Relaxed surfaces of GeCuAsTe (Pca21)

Miller indices refer to the conventional cell with roughly a = 7.1 Å, b = 8.2 Å, c = 6.7 Å. A slab's termination, or an adsorbate's site, needn't be the most stable one. Unless it was free, the lattice is the bulk crystal's, which may come from another functional.

A (010) slab with H added as an adsorbate (4 As, 4 Cu, 4 Ge, 1 H and 4 Te atoms), relaxed in RPBE with the first 8 atoms held:
17
Lattice="6.8766 0 0 0 7.1945 0 0 0 20.5298" pbc="T T F"
Te 2.585 0.394 5.747
Te 6.023 3.204 5.747
Cu 0.179 0.945 6.393
Cu 3.617 2.652 6.393
As 2.501 4.148 7.883
As 5.939 6.643 7.883
Ge 6.778 4.235 8.061
Ge 3.34 6.556 8.061
H 1.289 0.701 10.036
Ge 3.398 3.073 10.002
Ge 6.41 0.674 10.075
As 3.036 0.564 10.232
As 5.919 3.185 10.188
Cu 0.183 4.617 11.726
Cu 3.808 6.154 11.841
Te 2.573 3.982 12.344
Te 6.143 6.868 12.524

A (010) slab with H added as an adsorbate (4 As, 4 Cu, 4 Ge, 1 H and 4 Te atoms), relaxed in RPBE with the first 8 atoms held:
17
Lattice="6.8766 0 0 0 7.1945 0 0 0 20.5298" pbc="T T F"
Te 2.585 0.394 5.747
Te 6.023 3.204 5.747
Cu 0.179 0.945 6.393
Cu 3.617 2.652 6.393
As 2.501 4.148 7.883
As 5.939 6.643 7.883
Ge 6.778 4.235 8.061
Ge 3.34 6.556 8.061
Ge 6.787 0.688 9.909
As 2.441 0.586 10.066
Ge 3.336 3.044 10.117
As 5.977 3.09 10.148
Cu 2.731 6.078 11.636
Cu 0.314 4.474 11.683
H 4.464 6.532 11.867
Te 6.186 6.753 12.317
Te 2.578 3.817 12.657

A (010) slab (4 As, 4 Cu, 4 Ge and 4 Te atoms), relaxed in RPBE with the first 8 atoms held:
16
Lattice="6.8766 0 0 0 7.1945 0 0 0 20.5298" pbc="T T F"
Te 2.585 0.394 5.747
Te 6.023 3.204 5.747
Cu 0.179 0.945 6.393
Cu 3.617 2.652 6.393
As 2.501 4.148 7.883
As 5.939 6.643 7.883
Ge 6.778 4.235 8.061
Ge 3.34 6.556 8.061
Ge 6.779 0.637 9.971
Ge 3.339 2.96 9.97
As 2.502 0.551 10.148
As 5.939 3.047 10.146
Cu 0.175 4.539 11.639
Cu 3.616 6.251 11.641
Te 2.584 3.993 12.284
Te 6.024 6.801 12.285
